Relaxed structures from a DFT study of an interstitial O2 molecule in amorphous In-Zn oxide (In:Zn = 5:1)

They can include metastable forms and reference structures, such as a clean host or a free molecule. Learned potentials proposed many of the starting structures, and made any amorphous part.

A periodic cell (In60O104Zn12, net moment 2 μB), relaxed in r2SCAN:
176
Lattice="13.2382 0 0 0 13.2382 0 0 0 13.2382" pbc="T T T"
O 7.396 2.016 0.157
In 10.979 1.568 0.287
Zn 7.271 8.207 0.343
In 13.021 12.21 0.303
O 2.019 8.265 0.439
O 5.987 6.736 0.55
O 12.361 8.464 0.489
Zn 7.824 13.226 0.55
In 5.388 1.965 0.626
In 2.277 10.251 0.649
In 5.441 11.059 0.777
O 10.545 6.15 0.937
In 3.999 7.54 0.949
O 5.861 13.117 1.022
O 10.262 3.341 1.082
O 11.236 11.37 1.083
O 1.401 3.394 1.179
In 3.355 4.268 1.42
In 0.649 7.091 1.464
O 9.355 0.636 1.585
O 4.188 9.631 1.637
O 3.1 -0.001 1.708
O 12.197 0.606 1.686
O 2.611 6.1 1.718
O 7.946 4.686 1.812
O 0.771 11.002 1.855
In 0.728 1.667 2.01
O 3.864 2.356 1.976
O 10.019 9.284 2.095
In 8.438 2.613 2.228
Zn 9.675 7.355 2.155
In 12.143 9.707 2.207
O 7.125 11.25 2.205
O 7.775 7.867 2.263
O 3.397 12.3 2.413
In 11.188 4.622 2.498
O 13.05 5.508 2.473
In 6.553 6.076 2.581
In 10.676 12.616 2.788
O 6.578 1.904 2.902
O 4.853 7.405 3.017
O 4.767 4.741 3.239
In 8.233 9.788 3.217
In 6.204 12.995 3.234
O 12.699 3.033 3.433
O 12.997 8.151 3.395
O 1.292 0.399 3.481
O 10.239 6.19 3.684
O 12.128 11.296 3.696
In 4.703 2.721 3.833
O 9.863 3.429 3.756
In 4.553 9.367 3.777
In 1.032 11.528 3.927
O 2.469 9.829 4.034
In 0.806 4.605 4.071
O 9.534 11.074 4.32
O 4.959 11.367 4.266
O 10.2 0.555 4.406
O 4.627 0.738 4.49
In 4.015 6.218 4.58
Zn 11.73 7.034 4.638
O 6.751 9.386 4.642
O 2.308 3.222 4.733
O 1.94 6.412 4.71
In 11.299 2.231 4.811
O 6.968 5.909 4.787
In 8.957 4.979 4.91
In 1.22 8.465 4.904
O 7.217 13.015 5.116
In 1.46 1.245 5.368
In 11.3 10.329 5.418
Zn 3.734 12.427 5.384
O 12.814 5.601 5.555
Zn 6.638 7.706 5.648
O 4.504 8.047 5.617
O 10.821 8.367 5.711
O 0.172 10.15 5.662
O 1.886 12.327 5.715
O 7.946 3.318 5.835
In 9.217 12.596 5.776
O 12.727 1.126 5.853
O 5.092 3.08 5.924
In 6.315 11.08 5.893
In 5.889 1.103 6.216
Zn 6.438 4.474 6.217
O 9.893 5.443 6.695
O 3.691 5.509 6.683
In 3.179 3.449 6.839
O 10.953 2.845 6.875
In 1.558 6.066 6.909
O 5.004 12.511 6.927
O 2.777 1.446 7.013
O 1.582 8.121 7.045
O 11.154 11.729 7.024
O 7.829 7.892 7.097
O 8.05 11.306 7.104
In 11.848 4.727 7.227
O 1.092 4.088 7.323
In 0.821 11.231 7.305
In 9.871 7.424 7.388
In 3.646 8.799 7.422
O 9.509 0.66 7.453
In 8.856 2.694 7.543
O 5.492 9.881 7.527
In 11.733 0.7 7.639
O 6.903 1.397 7.98
O 6.546 5.079 8.002
O 11.879 6.775 8.104
O 2.639 10.623 8.242
O 0.357 13.036 8.221
In 7.558 9.556 8.274
In 7.986 12.889 8.633
In 4.708 5.639 8.727
O 9.754 9.177 8.676
In 2.23 0.613 8.822
O 13.011 10.075 8.826
In 4.654 11.476 8.817
O 4.098 7.579 8.991
In 0.071 7.977 9.004
In 11.067 10.752 9.001
O 3.471 3.941 9.065
O 12.238 4.253 9.319
O 1.356 6.247 9.291
O 8.936 3.436 9.5
In 1.203 4.114 9.451
O 9.357 6.565 9.505
O 6.661 11.466 9.487
O 4.159 0.163 9.613
Zn 5.7 1.301 9.572
O 11.472 1.171 9.706
In 7.746 5.297 9.702
O 9.473 11.821 9.704
Zn 11.226 5.915 9.937
O 1.431 2.103 10.083
O 7.313 8.887 10.256
O 5.857 3.002 10.423
O 4.132 10.143 10.432
O 7.699 0.593 10.549
In 10.906 3.127 10.531
O 5.935 6.189 10.486
In 2.029 10.478 10.463
O 1.663 12.603 10.529
In 9.656 8.334 10.647
In 5.178 8.291 10.702
O 1.134 8.6 10.732
O 11.727 7.583 10.874
In 13.216 0.868 11.019
In 3.906 3.342 11.147
In 9.807 13.203 11.14
O 10.952 10.088 11.311
In 7.357 10.767 11.268
In 7.697 2.54 11.353
O 2.115 4.52 11.447
In 1.981 6.791 11.42
O 10.742 4.953 11.668
O 7.732 4.665 11.831
O 9.719 1.948 11.865
Zn 12.73 9.247 11.897
O 3.901 7.25 12.029
O 12.44 2.615 12.127
In 2.91 13.22 12.102
O 4.099 1.575 12.226
O 11.666 13.136 12.154
Zn 5.917 5.463 12.32
O 0.79 10.739 12.324
O 8.938 8.482 12.614
O 8.629 11.826 12.568
In 0.486 4.072 12.732
O 0.333 6.117 12.725
Zn 11.651 6.715 12.667
O 6.259 9.694 12.686
O 3.632 11.507 12.932
O 4.722 4.084 13.039
O 1.109 0.572 13.088
In 9.23 4.852 13.218
In 9.976 10.181 13.227

A periodic cell (In60O104Zn12, net moment 2 μB), relaxed in HSE06:
176
Lattice="13.2382 0 0 0 13.2382 0 0 0 13.2382" pbc="T T T"
O 7.385 2.014 0.137
In 11.013 1.594 0.248
In 13.058 12.234 0.253
Zn 7.209 8.245 0.37
In 5.362 1.929 0.476
O 12.403 8.413 0.529
O 5.957 6.729 0.552
O 2.027 8.287 0.587
Zn 7.827 13.227 0.579
In 2.284 10.267 0.655
In 5.411 11.106 0.825
O 10.499 6.155 0.93
In 3.981 7.539 0.956
O 10.286 3.348 1.092
O 11.292 11.391 1.075
O 5.867 13.145 1.058
O 1.46 3.281 1.217
O 9.407 0.643 1.542
In 3.401 4.216 1.471
In 0.67 7.049 1.488
O 2.945 0.133 1.642
O 12.244 0.643 1.644
O 2.639 6.037 1.68
O 4.186 9.661 1.668
O 7.928 4.68 1.784
O 0.787 11.048 1.843
O 4.066 2.369 1.999
O 10.018 9.32 2.038
In 8.484 2.621 2.207
Zn 9.682 7.39 2.159
O 7.778 7.887 2.247
In 12.169 9.708 2.181
O 7.152 11.289 2.202
In 0.587 1.798 2.28
O 3.369 12.543 2.381
In 11.157 4.662 2.512
O 13.058 5.468 2.481
In 6.562 6.092 2.574
In 10.737 12.652 2.764
O 6.774 1.844 3.036
O 4.848 7.41 3.013
In 8.241 9.821 3.202
O 4.81 4.744 3.275
In 6.244 12.986 3.264
O 12.972 8.153 3.417
O 12.598 3.086 3.516
O 1.213 0.404 3.565
O 10.236 6.224 3.687
O 12.137 11.286 3.674
In 4.988 2.718 3.802
O 9.831 3.476 3.759
In 4.533 9.374 3.776
In 1.034 11.516 3.926
O 2.452 9.819 4.045
In 0.75 4.637 4.155
O 9.546 11.066 4.319
O 4.96 11.364 4.26
O 10.205 0.543 4.389
O 4.695 0.753 4.49
In 4.016 6.229 4.564
O 6.762 9.405 4.62
O 1.947 6.419 4.708
Zn 11.691 7.072 4.69
O 2.155 3.199 4.767
O 6.989 5.928 4.774
In 11.187 2.263 4.88
In 8.956 5.015 4.937
In 1.204 8.458 4.9
O 7.218 12.972 5.156
In 11.314 10.35 5.4
Zn 3.751 12.45 5.368
In 1.389 1.211 5.46
O 12.814 5.663 5.617
Zn 6.673 7.727 5.626
O 4.5 8.055 5.603
O 0.177 10.151 5.656
O 1.905 12.307 5.702
O 10.827 8.418 5.768
In 9.216 12.578 5.768
O 12.654 1.197 5.896
O 5.118 3.059 5.917
O 7.976 3.373 5.884
In 6.315 11.066 5.901
Zn 6.443 4.478 6.244
In 5.877 1.059 6.253
O 3.71 5.476 6.639
O 9.915 5.565 6.661
In 3.172 3.425 6.759
O 10.885 2.942 6.877
In 1.607 6.046 6.91
O 4.998 12.48 6.942
O 2.797 1.428 7.002
O 1.569 8.091 7.04
O 11.14 11.716 7.005
O 7.838 7.944 7.094
O 8.042 11.293 7.127
In 11.801 4.792 7.249
O 1.123 4.088 7.307
In 0.867 11.2 7.289
O 9.526 0.666 7.416
In 9.855 7.493 7.426
In 3.657 8.791 7.398
O 5.493 9.877 7.534
In 8.833 2.669 7.578
In 11.724 0.653 7.657
O 6.926 1.345 7.979
O 6.555 5.125 8.011
O 0.387 13.022 8.12
O 11.841 6.832 8.168
O 2.663 10.558 8.201
In 7.516 9.551 8.317
In 8.03 12.848 8.643
In 4.696 5.593 8.707
In 2.251 0.572 8.79
O 9.707 9.216 8.761
O 13.022 10.056 8.796
In 4.695 11.435 8.85
O 4.059 7.524 8.933
In 0.134 7.972 8.925
O 3.476 3.914 9.029
In 11.094 10.742 8.976
O 12.234 4.287 9.305
O 1.35 6.208 9.269
In 1.193 4.065 9.41
O 8.924 3.469 9.501
O 4.182 0.112 9.614
Zn 5.757 1.227 9.616
O 9.334 6.603 9.551
O 6.729 11.419 9.564
O 9.641 11.961 9.643
O 11.559 1.251 9.666
In 7.726 5.339 9.724
O 1.446 2.062 10.021
Zn 11.219 5.932 9.963
O 7.119 8.793 10.227
O 5.856 2.947 10.442
O 4.097 10.107 10.423
In 2.009 10.411 10.425
O 1.691 12.496 10.396
O 7.716 0.622 10.518
In 10.919 3.139 10.512
O 5.851 6.111 10.493
In 5.08 8.221 10.659
In 9.741 8.34 10.691
O 1.117 8.542 10.706
In 13.212 0.886 10.996
O 11.711 7.553 10.974
In 3.9 3.317 11.093
In 9.745 13.195 11.206
In 7.72 2.563 11.33
O 10.99 10.088 11.337
In 7.335 10.57 11.348
O 2.098 4.464 11.396
In 1.946 6.711 11.37
O 10.712 4.935 11.668
O 9.728 1.968 11.843
O 7.726 4.677 11.833
Zn 12.747 9.203 11.928
O 3.811 7.267 12.029
In 2.912 13.147 11.96
O 12.454 2.649 12.119
O 11.627 13.159 12.148
O 4.038 1.542 12.16
Zn 5.897 5.425 12.341
O 0.816 10.697 12.316
O 8.757 8.771 12.483
O 8.588 11.827 12.539
Zn 11.697 6.624 12.705
O 1.088 0.507 12.819
In 0.582 3.993 12.771
O 0.377 6.042 12.757
O 6.155 9.7 12.771
O 4.673 4.045 13.001
O 3.627 11.545 12.976
In 9.224 4.826 13.215
In 9.99 10.272 13.215

A periodic cell (In60O104Zn12, charge -1, net moment 1 μB), relaxed in r2SCAN:
176
Lattice="13.2382 0 0 0 13.2382 0 0 0 13.2382" pbc="T T T"
In 9.245 4.854 0.034
O 7.323 1.857 0.21
In 11.132 1.615 0.313
Zn 7.319 8.114 0.334
In 13.047 12.209 0.281
O 12.274 8.508 0.497
Zn 7.867 12.992 0.513
O 5.96 6.683 0.592
O 1.991 8.333 0.568
In 5.323 1.942 0.733
In 5.372 11 0.658
In 2.253 10.31 0.822
O 10.541 6.139 1.012
In 3.98 7.561 0.972
O 10.27 3.325 1.116
O 11.26 11.363 1.064
O 1.333 3.354 1.266
In 3.29 4.268 1.443
O 9.404 0.594 1.487
In 0.609 7.121 1.489
O 4.525 12.968 1.605
O 12.421 0.647 1.653
In 1.494 1.333 1.698
O 2.578 6.107 1.655
O 4.19 9.67 1.694
O 7.86 4.621 1.791
O 3.22 12.74 1.804
O 0.724 11.056 1.929
O 3.626 2.28 2.021
O 9.984 9.302 2.105
O 7.06 11.508 2.112
In 8.382 2.513 2.158
Zn 9.657 7.367 2.208
In 12.12 9.745 2.246
O 7.75 7.886 2.292
O 13.041 5.508 2.448
In 11.151 4.59 2.588
In 6.522 6.06 2.592
O 6.403 1.76 2.72
In 10.835 12.731 2.71
O 4.821 7.392 3.04
In 8.18 9.895 3.143
O 4.679 4.681 3.261
O 12.949 8.159 3.415
In 6.056 12.977 3.357
O 1.434 0.381 3.505
O 9.649 3.375 3.749
O 10.199 6.171 3.738
O 12.112 11.34 3.733
O 12.45 3.304 3.764
In 4.522 9.382 3.813
In 4.363 2.714 3.94
O 2.436 9.803 4.005
In 1.042 11.533 3.986
In 0.758 4.645 4.105
O 10.151 0.557 4.324
O 9.49 11.023 4.338
O 4.86 11.402 4.35
O 4.587 0.783 4.614
In 4.033 6.212 4.631
O 6.702 9.463 4.574
O 1.958 6.397 4.702
Zn 11.686 7.043 4.685
O 2.273 3.211 4.775
O 6.892 5.923 4.81
In 11.132 2.249 4.917
In 8.87 4.949 4.923
In 1.204 8.441 4.914
O 7.191 13.058 5.143
In 1.352 1.256 5.394
In 11.283 10.325 5.42
Zn 3.688 12.501 5.518
Zn 6.624 7.78 5.638
O 4.523 8.056 5.643
O 12.864 5.732 5.666
O 10.786 8.376 5.741
O 0.171 10.136 5.66
In 9.221 12.582 5.722
O 1.841 12.329 5.791
O 12.629 1.1 5.868
O 7.847 3.3 5.905
In 6.305 11.119 5.923
O 5.029 3.114 5.978
In 5.941 1.191 6.263
Zn 6.373 4.51 6.278
O 3.687 5.518 6.737
O 9.829 5.47 6.684
O 10.906 2.927 6.927
In 1.547 6.078 6.94
O 2.716 1.439 7.033
In 3.154 3.449 6.956
O 1.642 8.131 7.034
O 11.125 11.722 6.986
O 5.018 12.588 6.993
O 7.783 7.959 7.105
O 8.064 11.329 7.087
O 9.517 0.721 7.334
In 11.806 4.786 7.252
O 1.107 4.09 7.376
In 9.81 7.444 7.404
In 0.862 11.132 7.359
In 3.672 8.789 7.481
O 5.506 9.905 7.513
In 8.838 2.731 7.596
In 11.711 0.609 7.682
O 6.926 1.411 8.047
O 6.538 5.062 8.079
O 11.802 6.786 8.148
O 0.345 12.953 8.239
In 7.547 9.614 8.335
O 2.701 10.607 8.292
In 8.1 12.914 8.611
O 9.714 9.204 8.682
In 2.229 0.525 8.81
In 4.713 5.663 8.802
O 12.976 9.966 8.751
In 4.703 11.482 8.816
In 11.099 10.712 8.987
O 3.485 3.968 9.136
O 4.182 7.61 9.069
In 0.013 7.93 9.107
O 1.355 6.246 9.318
O 12.237 4.303 9.353
O 6.746 11.502 9.44
In 1.173 4.1 9.509
O 9.302 6.575 9.534
O 9.799 12.131 9.53
O 8.946 3.431 9.557
Zn 5.796 1.208 9.675
O 11.639 1.297 9.671
O 4.176 0.134 9.755
In 7.744 5.25 9.786
Zn 11.161 5.92 9.983
O 1.557 2.078 10.089
O 7.368 9.001 10.34
O 4.307 10.146 10.425
O 7.784 0.569 10.539
O 5.849 2.911 10.548
O 1.7 12.522 10.505
In 10.934 3.114 10.556
O 5.952 6.155 10.594
In 9.567 8.369 10.654
In 2.218 10.426 10.704
In 5.287 8.278 10.834
O 1.178 8.605 10.764
O 11.729 7.581 10.883
In 0.064 0.874 10.997
In 3.878 3.297 11.194
O 10.957 10.065 11.253
In 9.84 13.119 11.269
In 7.727 2.458 11.449
In 1.978 6.768 11.439
In 7.076 10.985 11.407
O 2.091 4.507 11.508
O 10.735 4.945 11.712
O 9.776 1.91 11.912
O 7.74 4.581 11.901
Zn 12.736 9.253 11.89
In 3.142 13.12 11.923
O 12.521 2.632 12.12
O 3.86 7.296 12.072
O 11.769 13.167 12.13
O 3.984 1.609 12.4
Zn 5.944 5.366 12.411
O 0.763 10.693 12.388
O 8.822 11.643 12.492
O 0.306 6.167 12.741
Zn 11.594 6.755 12.704
O 9.056 8.267 12.687
O 6.195 9.455 12.689
O 3.498 11.268 12.718
O 6.235 12.452 12.723
In 0.452 4.128 12.851
O 1.308 0.448 13.008
O 4.716 4.022 13.136
In 10.064 10.05 13.212

A periodic cell (In60O104Zn12, charge -1, net moment 1 μB), relaxed in HSE06:
176
Lattice="13.2382 0 0 0 13.2382 0 0 0 13.2382" pbc="T T T"
In 9.239 4.829 0.023
O 7.339 1.866 0.151
In 11.136 1.634 0.292
Zn 7.3 8.125 0.335
In 13.054 12.215 0.271
O 12.282 8.482 0.516
Zn 7.869 13.024 0.483
O 5.941 6.685 0.593
In 5.353 1.939 0.728
O 1.989 8.368 0.715
In 5.387 10.991 0.664
In 2.271 10.332 0.894
O 10.516 6.123 0.996
In 3.965 7.559 0.972
O 11.275 11.359 1.047
O 10.267 3.325 1.116
O 1.371 3.328 1.277
O 9.431 0.596 1.458
In 3.33 4.241 1.457
O 2.582 6.06 1.521
In 0.608 7.095 1.496
O 12.418 0.659 1.626
O 4.493 12.934 1.613
In 1.464 1.325 1.731
O 4.22 9.672 1.704
O 7.829 4.612 1.761
O 0.72 11.09 1.943
O 3.226 12.732 1.852
O 3.669 2.267 2.035
In 8.392 2.511 2.136
O 9.981 9.315 2.093
O 7.062 11.484 2.117
Zn 9.659 7.37 2.193
In 12.124 9.742 2.234
O 7.75 7.889 2.287
O 13.041 5.484 2.445
O 6.483 1.66 2.63
In 11.134 4.589 2.592
In 6.528 6.074 2.588
In 10.868 12.755 2.68
O 4.803 7.374 3.034
In 8.186 9.896 3.146
O 4.628 4.655 3.306
O 12.941 8.161 3.416
In 6.089 12.962 3.358
O 1.373 0.406 3.539
O 9.617 3.37 3.742
O 10.198 6.163 3.726
O 12.094 11.331 3.713
O 12.401 3.324 3.796
In 4.533 9.381 3.812
In 4.231 2.713 4.002
O 2.446 9.813 3.986
In 1.028 11.541 3.994
In 0.72 4.638 4.131
O 10.195 0.531 4.32
O 4.883 11.401 4.349
O 9.473 10.989 4.375
O 4.625 0.793 4.594
In 4.019 6.216 4.634
O 6.704 9.47 4.565
O 1.948 6.382 4.667
Zn 11.664 7.045 4.698
O 2.214 3.188 4.801
O 6.9 5.915 4.79
In 11.102 2.25 4.945
In 8.867 4.94 4.93
In 1.218 8.446 4.876
O 7.207 13.053 5.144
In 1.302 1.232 5.447
In 11.293 10.327 5.407
Zn 3.7 12.508 5.501
Zn 6.64 7.779 5.62
O 4.536 8.051 5.628
O 0.184 10.144 5.631
O 12.868 5.74 5.694
In 9.231 12.574 5.71
O 10.803 8.396 5.757
O 1.849 12.328 5.778
O 7.837 3.316 5.927
In 6.318 11.123 5.922
O 12.596 1.166 5.967
O 5.002 3.085 6.011
In 5.952 1.178 6.255
Zn 6.351 4.497 6.285
O 9.821 5.563 6.64
O 3.683 5.507 6.727
O 10.822 3.031 6.876
In 1.551 6.09 6.922
In 3.148 3.443 7.005
O 1.691 8.122 6.961
O 11.115 11.695 6.975
O 5.027 12.588 6.978
O 2.668 1.446 7.062
O 7.787 7.999 7.094
O 8.065 11.341 7.101
O 9.541 0.726 7.305
In 11.752 4.836 7.253
In 0.897 11.071 7.35
O 1.144 4.125 7.405
In 9.798 7.495 7.401
In 3.69 8.787 7.459
O 5.516 9.916 7.504
In 8.828 2.71 7.597
In 11.709 0.509 7.731
O 6.947 1.371 8.033
O 6.525 5.083 8.083
O 11.763 6.809 8.171
O 2.741 10.591 8.226
O 0.365 12.875 8.228
In 7.524 9.621 8.337
In 8.152 12.898 8.613
O 9.684 9.229 8.716
O 12.953 9.91 8.702
In 2.207 0.498 8.824
In 4.709 5.67 8.804
In 4.701 11.478 8.8
O 4.205 7.616 9.043
In 11.107 10.688 8.988
O 3.5 3.984 9.155
In 13.201 7.911 9.179
O 12.229 4.331 9.338
O 1.333 6.265 9.348
O 6.756 11.518 9.445
O 8.94 3.439 9.542
In 1.159 4.107 9.514
O 9.26 6.596 9.549
O 9.972 12.263 9.467
Zn 5.788 1.187 9.637
O 11.745 1.368 9.641
O 4.163 0.117 9.726
In 7.725 5.256 9.785
Zn 11.11 5.923 9.987
O 1.573 2.08 10.086
O 7.333 9.01 10.331
O 4.294 10.154 10.414
O 7.851 0.553 10.523
O 5.854 2.87 10.535
In 10.952 3.121 10.538
O 1.708 12.512 10.537
O 5.926 6.15 10.608
In 9.543 8.374 10.665
In 5.266 8.281 10.823
O 1.166 8.618 10.797
In 2.244 10.419 10.809
O 11.704 7.576 10.896
In 0.083 0.919 11.025
In 3.895 3.279 11.193
O 10.951 10.063 11.256
In 9.855 13.105 11.278
In 7.746 2.449 11.402
In 1.971 6.756 11.427
In 7.051 10.982 11.406
O 2.101 4.496 11.495
O 10.71 4.929 11.699
O 9.807 1.909 11.879
O 7.746 4.571 11.881
Zn 12.733 9.255 11.931
In 3.137 13.121 11.944
O 12.543 2.665 12.14
O 3.806 7.384 12.068
O 11.791 13.188 12.121
O 4.015 1.589 12.393
Zn 5.966 5.347 12.429
O 0.771 10.685 12.434
O 8.821 11.642 12.457
O 0.316 6.153 12.739
Zn 11.6 6.727 12.707
O 9.036 8.309 12.681
O 6.185 9.462 12.68
O 3.48 11.266 12.738
O 6.237 12.433 12.728
In 0.514 4.124 12.876
O 1.323 0.451 13.041
O 4.726 3.997 13.127
In 10.053 10.067 13.209

A periodic cell (In60O102Zn12), relaxed in r2SCAN:
174
Lattice="13.2382 0 0 0 13.2382 0 0 0 13.2382" pbc="T T T"
Zn 7.248 8.376 0.216
In 11.242 1.657 0.32
O 3.695 11.924 0.266
In 5.631 1.926 0.44
O 12.282 8.617 0.412
In 0.087 12.253 0.418
O 5.937 6.924 0.485
O 2.693 5.989 0.555
In 2.511 10.243 0.732
O 10.398 6.155 0.783
In 5.574 11.214 0.806
Zn 8.238 12.841 0.842
O 10.281 3.377 1.02
In 3.985 7.605 1.042
O 11.412 11.423 1.046
In 3.476 4.237 1.315
In 0.524 7.18 1.362
O 9.615 0.704 1.547
O 1.52 3.414 1.469
O 2.085 8.428 1.604
O 12.606 0.74 1.714
In 1.711 1.373 1.704
O 4.487 9.692 1.674
O 3.861 2.105 1.838
O 7.914 4.794 1.834
O 0.916 11.005 1.918
O 13.061 5.367 2.016
Zn 9.648 7.413 2.027
O 10.042 9.346 2.013
In 8.502 2.623 2.067
O 7.749 8.028 2.176
In 12.165 9.795 2.247
O 7.272 11.554 2.178
O 6.692 1.554 2.316
In 11.077 4.688 2.451
In 6.586 6.224 2.519
In 11.054 12.828 2.734
O 4.817 7.32 3.011
O 4.495 4.64 3.184
In 8.293 9.869 3.175
O 12.834 8.097 3.324
In 6.278 13.077 3.392
O 1.74 0.316 3.456
O 10.168 6.243 3.587
O 9.605 3.38 3.736
O 12.337 3.463 3.728
O 12.211 11.38 3.736
In 4.636 9.375 3.781
In 4.139 2.709 3.899
In 0.759 4.66 3.899
In 1.175 11.474 3.955
O 1.999 6.375 4.086
O 2.631 9.85 4.179
O 5.006 11.484 4.181
O 10.212 0.515 4.378
O 9.559 10.958 4.41
O 4.719 0.846 4.505
In 3.994 6.177 4.628
In 1.276 8.343 4.606
O 6.739 9.47 4.551
O 2.169 3.162 4.713
O 6.863 5.917 4.746
In 8.833 4.988 4.848
Zn 11.554 6.971 4.796
In 11.134 2.282 4.886
O 7.263 13.127 5.225
Zn 3.733 12.491 5.314
In 1.347 1.161 5.353
In 11.358 10.285 5.409
O 0.221 10.03 5.522
O 12.98 5.786 5.566
Zn 6.655 7.744 5.605
O 4.637 7.981 5.593
O 12.625 1.099 5.844
O 10.796 8.387 5.832
O 1.911 12.277 5.761
In 9.261 12.518 5.761
O 4.947 3.181 5.942
In 6.334 11.128 5.896
O 7.835 3.494 6.061
In 5.839 1.237 6.291
Zn 6.28 4.572 6.396
O 10.104 5.588 6.357
O 3.449 5.586 6.689
O 1.786 8.122 6.684
O 2.729 1.453 6.93
O 10.885 2.899 6.904
In 3.02 3.493 6.928
O 4.994 12.576 6.886
In 1.343 6.173 7.049
O 7.837 7.979 7.017
O 8.042 11.26 7.12
O 11.18 11.563 7.095
In 11.896 4.713 7.194
In 3.674 8.781 7.333
In 0.838 10.944 7.263
O 9.584 0.57 7.43
O 0.947 4.129 7.39
In 9.812 7.381 7.427
In 8.877 2.552 7.532
O 5.444 9.948 7.47
In 11.802 0.443 7.68
O 6.951 1.365 8.009
O 0.433 12.794 8.094
O 6.214 5.311 8.159
O 11.857 6.685 8.152
O 2.665 10.546 8.277
In 7.425 9.47 8.394
In 8.024 12.794 8.62
In 2.197 0.519 8.701
O 12.996 9.824 8.822
In 4.664 11.544 8.758
In 4.336 5.852 8.856
O 9.537 8.995 8.946
O 3.413 3.919 9.033
In 11.003 10.467 9.057
O 9.15 6.2 9.227
O 4.084 7.888 9.154
O 1.411 6.266 9.295
O 12.173 4.205 9.36
O 4.181 0.237 9.546
In 13.042 7.76 9.465
O 6.698 11.241 9.521
Zn 5.699 1.425 9.646
O 8.946 3.138 9.552
In 1.12 4.114 9.556
O 9.589 11.888 9.645
O 11.736 1.007 9.743
In 7.564 4.855 9.667
O 1.469 2.076 9.879
Zn 10.952 5.702 9.968
O 6.929 8.357 10.147
O 6.198 3.182 10.412
In 1.946 10.421 10.389
O 7.307 0.386 10.502
In 11.019 2.887 10.547
O 1.74 12.593 10.498
In 8.93 7.749 10.652
O 4.047 10.728 10.659
O 11.302 7.476 10.834
O 1.103 8.52 10.923
In 5.059 8.853 10.922
O 4.37 5.732 11
In 4.023 3.555 11.14
In 0.314 1 11.162
In 10.494 12.739 11.224
In 7.968 2.176 11.285
O 11.368 10.507 11.316
O 1.976 4.379 11.532
In 7.182 11.716 11.491
O 10.386 4.627 11.553
O 7.653 5.649 11.642
In 2.32 6.631 11.589
O 9.904 1.492 11.808
In 3.324 13.067 11.815
O 4.363 1.606 11.978
Zn 12.924 9.46 11.998
O 12.617 2.745 12.226
O 12.131 0.014 12.303
Zn 5.841 5.572 12.345
O 3.574 8.289 12.278
O 1.124 10.759 12.434
O 6.369 9.983 12.526
O 0.234 6.29 12.598
Zn 11.531 6.846 12.636
O 8.977 8.469 12.575
O 9.002 11.768 12.564
O 1.56 0.545 13.021
O 4.96 3.968 13.128
In 0.5 4.29 13.117
In 8.978 4.803 13.121
In 10.213 10.059 13.109
O 7.622 2.753 13.22
O 6.452 12.988 13.186
